Relaxed surfaces of KTiTe2 (R-3m)

Miller indices refer to the conventional cell with roughly a = 4.0 Å, c = 25.2 Å. A slab's termination, or an adsorbate's site, needn't be the most stable one. Unless it was free, the lattice is the bulk crystal's, which may come from another functional.

A (1 0 -1 10) slab (12 K, 24 Te and 12 Ti atoms), relaxed in r2SCAN:
48
Lattice="4.1528 0 0 0 28.9698 0 0 0 26.9026" pbc="T T F"
K 0 7.206 7.483
K 0 21.691 7.483
Te 0 3.879 7.838
Te 0 18.364 7.838
Te 0 0.299 8.817
Te 0 14.784 8.817
Ti 2.076 2.25 8.874
Ti 2.076 16.735 8.874
Te 2.076 6.842 10.029
Te 2.076 21.327 10.029
K 2.076 12.278 10.206
K 2.076 26.763 10.206
Ti 0 4.888 10.482
Ti 0 19.373 10.482
Te 2.076 3.177 11.398
Te 2.076 17.662 11.398
Te 0 9.882 11.642
Te 0 24.367 11.642
K 0 0.576 12.269
K 0 15.061 12.269
Ti 2.076 8.221 12.635
Ti 2.076 22.706 12.635
Te 0 6.287 13.125
Te 0 20.772 13.125
Te 2.076 12.764 13.778
Te 2.076 27.249 13.778
Ti 0 10.83 14.268
Ti 0 25.315 14.268
K 2.076 3.99 14.633
K 2.076 18.475 14.633
Te 2.076 9.169 15.26
Te 2.076 23.654 15.26
Te 0 1.39 15.505
Te 0 15.874 15.505
Ti 2.076 14.163 16.421
Ti 2.076 28.648 16.421
K 0 6.773 16.697
K 0 21.258 16.697
Te 0 12.209 16.874
Te 0 26.694 16.874
Ti 0 2.316 18.028
Ti 0 16.801 18.028
Te 2.076 4.267 18.086
Te 2.076 18.752 18.086
Te 2.076 0.687 19.065
Te 2.076 15.172 19.065
K 2.076 11.845 19.419
K 2.076 26.33 19.419
